Relaxed crystal structures

Eu2Mn5Al12 (R-3m), relaxed in r2SCAN:
{"group": "R-3m", "cell": {"a": 9.122, "c": 13.348}, "sites": [["Eu", "6c", 0, 0, 0.3459], ["Mn", "6c", 0, 0, 0.0989], ["Mn", "9d", 0.5, 0, 0.5], ["Al", "18f", 0.285, 0, 0], ["Al", "18h", 0.1574, 0.8426, 0.1827]]}

Mn5Al4Bi (P4/nmm), relaxed in r2SCAN:
{"group": "P4/nmm", "origin": 1, "cell": {"a": 3.948, "c": 20.911}, "sites": [["Mn", "2a", 0, 0, 0], ["Mn", "4f", 0, 0, 0.1705], ["Mn", "4f", 0, 0, 0.3407], ["Al", "2c", 0, 0.5, 0.0856], ["Al", "2c", 0, 0.5, 0.9146], ["Al", "2c", 0, 0.5, 0.255], ["Al", "2c", 0, 0.5, 0.7448], ["Bi", "2c", 0, 0.5, 0.4382]]}

Mn4Al5Pb (P4/nmm), relaxed in r2SCAN:
{"group": "P4/nmm", "origin": 1, "cell": {"a": 3.924, "c": 21.275}, "sites": [["Al", "2a", 0, 0, 0], ["Al", "4f", 0, 0, 0.1685], ["Al", "4f", 0, 0, 0.3353], ["Mn", "2c", 0, 0.5, 0.0842], ["Mn", "2c", 0, 0.5, 0.9154], ["Mn", "2c", 0, 0.5, 0.252], ["Mn", "2c", 0, 0.5, 0.7476], ["Pb", "2c", 0, 0.5, 0.4442]]}

Mn4InAl5 (P4/nmm), relaxed in r2SCAN:
{"group": "P4/nmm", "origin": 1, "cell": {"a": 3.921, "c": 20.512}, "sites": [["Al", "2a", 0, 0, 0], ["Al", "4f", 0, 0, 0.1751], ["Al", "4f", 0, 0, 0.3477], ["Mn", "2c", 0, 0.5, 0.0879], ["Mn", "2c", 0, 0.5, 0.9126], ["Mn", "2c", 0, 0.5, 0.2608], ["Mn", "2c", 0, 0.5, 0.7372], ["In", "2c", 0, 0.5, 0.4591]]}

Mn12Al14Pb3 (P4/mmm), relaxed in r2SCAN:
{"group": "P4/mmm", "cell": {"a": 3.92, "c": 30.494}, "sites": [["Al", "2f", 0, 0.5, 0], ["Al", "4i", 0, 0.5, 0.1183], ["Al", "4i", 0, 0.5, 0.2362], ["Al", "4i", 0, 0.5, 0.3524], ["Mn", "2g", 0, 0, 0.059], ["Mn", "2h", 0.5, 0.5, 0.059], ["Mn", "2g", 0, 0, 0.1774], ["Mn", "2h", 0.5, 0.5, 0.1773], ["Mn", "2g", 0, 0, 0.2941], ["Mn", "2h", 0.5, 0.5, 0.2953], ["Pb", "2g", 0, 0, 0.4297], ["Pb", "1d", 0.5, 0.5, 0.5]]}

Mn12Tl3Al14 (P4/mmm), relaxed in r2SCAN:
{"group": "P4/mmm", "cell": {"a": 3.933, "c": 30.1}, "sites": [["Al", "2f", 0, 0.5, 0], ["Al", "4i", 0, 0.5, 0.1191], ["Al", "4i", 0, 0.5, 0.2378], ["Al", "4i", 0, 0.5, 0.3549], ["Mn", "2g", 0, 0, 0.0595], ["Mn", "2h", 0.5, 0.5, 0.0596], ["Mn", "2g", 0, 0, 0.1784], ["Mn", "2h", 0.5, 0.5, 0.1785], ["Mn", "2g", 0, 0, 0.2968], ["Mn", "2h", 0.5, 0.5, 0.2972], ["Tl", "2g", 0, 0, 0.4324], ["Tl", "1d", 0.5, 0.5, 0.5]]}

Mn2Co6Al7Pb (P4/nmm), relaxed in r2SCAN:
{"group": "P4/nmm", "origin": 1, "cell": {"a": 4.019, "c": 26.207}, "sites": [["Al", "2c", 0, 0.5, 0], ["Al", "2c", 0, 0.5, 0.1072], ["Al", "2c", 0, 0.5, 0.8928], ["Al", "2c", 0, 0.5, 0.2147], ["Al", "2c", 0, 0.5, 0.7853], ["Al", "2c", 0, 0.5, 0.3214], ["Al", "2c", 0, 0.5, 0.6781], ["Co", "4f", 0, 0, 0.0536], ["Co", "4f", 0, 0, 0.1606], ["Co", "4f", 0, 0, 0.2684], ["Mn", "4f", 0, 0, 0.3872], ["Pb", "2c", 0, 0.5, 0.4719]]}

Mn6Ga2Al5Sn (P4/nmm), relaxed in r2SCAN:
{"group": "P4/nmm", "origin": 1, "cell": {"a": 3.923, "c": 27.872}, "sites": [["Al", "2a", 0, 0, 0], ["Al", "4f", 0, 0, 0.1292], ["Al", "4f", 0, 0, 0.2582], ["Ga", "4f", 0, 0, 0.3889], ["Mn", "2c", 0, 0.5, 0.0645], ["Mn", "2c", 0, 0.5, 0.9355], ["Mn", "2c", 0, 0.5, 0.1938], ["Mn", "2c", 0, 0.5, 0.8063], ["Mn", "2c", 0, 0.5, 0.3229], ["Mn", "2c", 0, 0.5, 0.6763], ["Sn", "2c", 0, 0.5, 0.4656]]}

Mn8Ga2Al7Sn (P4/nmm), relaxed in r2SCAN:
{"group": "P4/nmm", "origin": 1, "cell": {"a": 3.929, "c": 34.985}, "sites": [["Al", "2a", 0, 0, 0], ["Al", "4f", 0, 0, 0.1026], ["Al", "4f", 0, 0, 0.2052], ["Al", "4f", 0, 0, 0.3077], ["Ga", "4f", 0, 0, 0.4115], ["Mn", "2c", 0, 0.5, 0.0513], ["Mn", "2c", 0, 0.5, 0.9487], ["Mn", "2c", 0, 0.5, 0.1538], ["Mn", "2c", 0, 0.5, 0.8461], ["Mn", "2c", 0, 0.5, 0.2564], ["Mn", "2c", 0, 0.5, 0.7436], ["Mn", "2c", 0, 0.5, 0.3592], ["Mn", "2c", 0, 0.5, 0.6403], ["Sn", "2c", 0, 0.5, 0.4725]]}

Mn8Ga2Al7Sn (Cmcm), relaxed in r2SCAN:
{"group": "Cmcm", "cell": {"a": 3.901, "b": 71.168, "c": 3.908}, "sites": [["Al", "4c", 0, 0.75, 0.25], ["Al", "4c", 0, 0.8006, 0.25], ["Al", "4c", 0, 0.6994, 0.25], ["Al", "4c", 0, 0.8513, 0.25], ["Al", "4c", 0, 0.6487, 0.25], ["Al", "4c", 0, 0.9019, 0.25], ["Al", "4c", 0, 0.5981, 0.25], ["Ga", "4c", 0, 0.953, 0.25], ["Ga", "4c", 0, 0.5472, 0.25], ["Mn", "4c", 0, 0.2752, 0.25], ["Mn", "4c", 0, 0.2247, 0.25], ["Mn", "4c", 0, 0.326, 0.25], ["Mn", "4c", 0, 0.174, 0.25], ["Mn", "4c", 0, 0.3764, 0.25], ["Mn", "4c", 0, 0.1236, 0.25], ["Mn", "4c", 0, 0.4273, 0.25], ["Mn", "4c", 0, 0.0724, 0.25], ["Sn", "4c", 0, 0.4827, 0.25]]}

Mn8Ga2Al7Sn (P4/nmm), relaxed in r2SCAN:
{"group": "P4/nmm", "origin": 1, "cell": {"a": 3.965, "c": 34.303}, "sites": [["Al", "2c", 0, 0.5, 0], ["Al", "2c", 0, 0.5, 0.1035], ["Al", "2c", 0, 0.5, 0.8965], ["Al", "2c", 0, 0.5, 0.207], ["Al", "2c", 0, 0.5, 0.793], ["Al", "2c", 0, 0.5, 0.3102], ["Al", "2c", 0, 0.5, 0.6898], ["Mn", "4f", 0, 0, 0.0517], ["Mn", "4f", 0, 0, 0.1553], ["Mn", "4f", 0, 0, 0.2586], ["Mn", "4f", 0, 0, 0.3624], ["Ga", "2c", 0, 0.5, 0.5861], ["Ga", "2b", 0, 0, 0.5], ["Sn", "2c", 0, 0.5, 0.426]]}
